Relaxed structures: InAs0.9375Sb0.0625/In0.25Al0.75As0.5625Sb0.4375 on InAs(001)

Each layer is strained to the substrate's lattice, and an alloy is one quasirandom cell.

Bulk In0.25Al0.75As0.5625Sb0.4375, strained in its (001) plane (12 Al, 9 As, 4 In and 7 Sb atoms), relaxed in r2SCAN+rVV10:
32
Lattice="8.6069 0 0 0 8.6069 0 0 0 11.7123" pbc="T T T"
In 4.428 0.107 0.709
Al 4.353 4.22 0.79
In 8.472 8.596 0.829
Al 8.576 4.308 0.909
As 2.183 4.351 2.144
As 6.436 4.268 2.236
Sb 2.189 8.536 2.332
As 6.404 0.027 2.435
Al 6.365 6.404 3.592
Al 6.447 2.195 3.687
Al 2.266 6.286 3.703
In 2.129 2.279 3.806
As 4.362 6.315 5.041
As 4.441 2.265 5.112
Sb 8.57 6.43 5.119
As 8.442 2.177 5.183
Al 4.445 4.299 6.492
In 4.398 8.586 6.477
Al 8.472 0.111 6.582
Al 8.458 4.199 6.596
Sb 2.18 4.266 7.933
As 6.418 4.285 7.987
As 6.505 0.034 8.096
Sb 2.089 0.05 8.065
Al 6.463 6.418 9.303
Al 6.371 2.213 9.422
Al 2.138 6.418 9.479
Al 2.28 2.208 9.604
As 4.376 2.283 10.931
Sb 8.543 6.339 10.936
Sb 4.362 6.367 10.911
Sb 8.577 2.262 10.954

A superlattice of the two layers (17 Al, 38 As, 31 In and 10 Sb atoms), relaxed in r2SCAN:
96
Lattice="8.6069 0 0 0 8.6069 0 0 0 36.0092" pbc="T T T"
In 8.593 0.042 0.742
In 4.318 8.582 0.685
In 4.347 4.311 0.771
In 8.564 4.253 0.839
As 2.17 0.002 2.239
As 2.172 4.289 2.278
As 6.438 8.586 2.275
As 6.435 4.307 2.366
In 2.186 2.138 3.804
In 6.424 2.122 3.827
In 2.154 6.457 3.797
In 6.453 6.471 3.857
As 0.008 2.143 5.296
As 4.298 2.141 5.383
As 0.016 6.458 5.357
As 4.288 6.458 5.367
In 0.007 0.026 6.857
In 0.005 4.273 6.853
In 4.3 4.305 6.905
In 4.298 8.599 6.911
As 2.13 0.023 8.411
As 6.478 0.021 8.405
As 2.13 4.28 8.421
As 6.478 4.281 8.414
In 2.062 6.464 9.901
In 6.546 6.462 9.903
In 2.147 2.142 9.988
In 6.461 2.144 9.988
As 0.004 2.135 11.53
As 4.301 2.13 11.527
As 0.003 6.479 11.529
Sb 4.302 6.477 11.533
In 0.016 4.305 13.027
In 0.002 0.007 13.108
In 4.288 4.21 13.122
In 4.303 0.094 13.199
As 2.125 4.292 14.618
As 6.482 4.283 14.559
As 2.128 0.022 14.708
As 6.481 0.029 14.698
In 6.45 6.396 16.121
In 2.113 2.196 16.214
In 6.5 2.223 16.182
In 2.155 6.422 16.186
As 4.32 2.296 17.682
As 4.335 6.346 17.696
As 8.574 6.34 17.689
As 8.595 2.267 17.782
In 4.4 0.03 19.054
Al 4.325 4.31 19.133
In 8.502 8.578 19.119
Al 8.587 4.336 19.152
As 6.454 4.297 20.517
As 2.155 4.387 20.464
As 6.425 0.015 20.725
Sb 2.174 8.522 20.682
Al 6.383 6.405 21.91
Al 6.453 2.206 21.97
In 2.126 2.298 22.106
Al 2.244 6.282 22.055
As 4.446 2.269 23.411
As 4.368 6.316 23.357
As 8.438 2.181 23.492
Sb 8.561 6.432 23.472
Al 4.447 4.297 24.809
In 4.396 8.592 24.799
Al 8.469 0.121 24.912
Al 8.455 4.192 24.925
Sb 2.182 4.262 26.263
As 6.415 4.279 26.314
As 6.504 0.035 26.425
Sb 2.086 0.052 26.4
Al 6.466 6.413 27.631
Al 6.372 2.213 27.754
Al 2.136 6.414 27.818
Al 2.277 2.21 27.944
Sb 4.369 6.363 29.242
As 4.382 2.281 29.261
Sb 8.57 2.268 29.302
Sb 8.536 6.329 29.28
In 4.439 0.107 30.754
Al 4.36 4.213 30.835
In 8.454 8.594 30.883
Al 8.564 4.306 30.99
As 2.204 4.34 32.188
As 6.41 4.26 32.333
Sb 2.189 8.534 32.354
As 6.397 0.028 32.512
Al 2.305 6.288 33.722
Al 6.33 6.408 33.688
Al 6.437 2.183 33.807
In 2.149 2.264 33.849
Sb 0.005 6.401 35.084
As 4.325 6.397 35.145
As 4.412 2.183 35.235
As 8.484 2.191 35.226
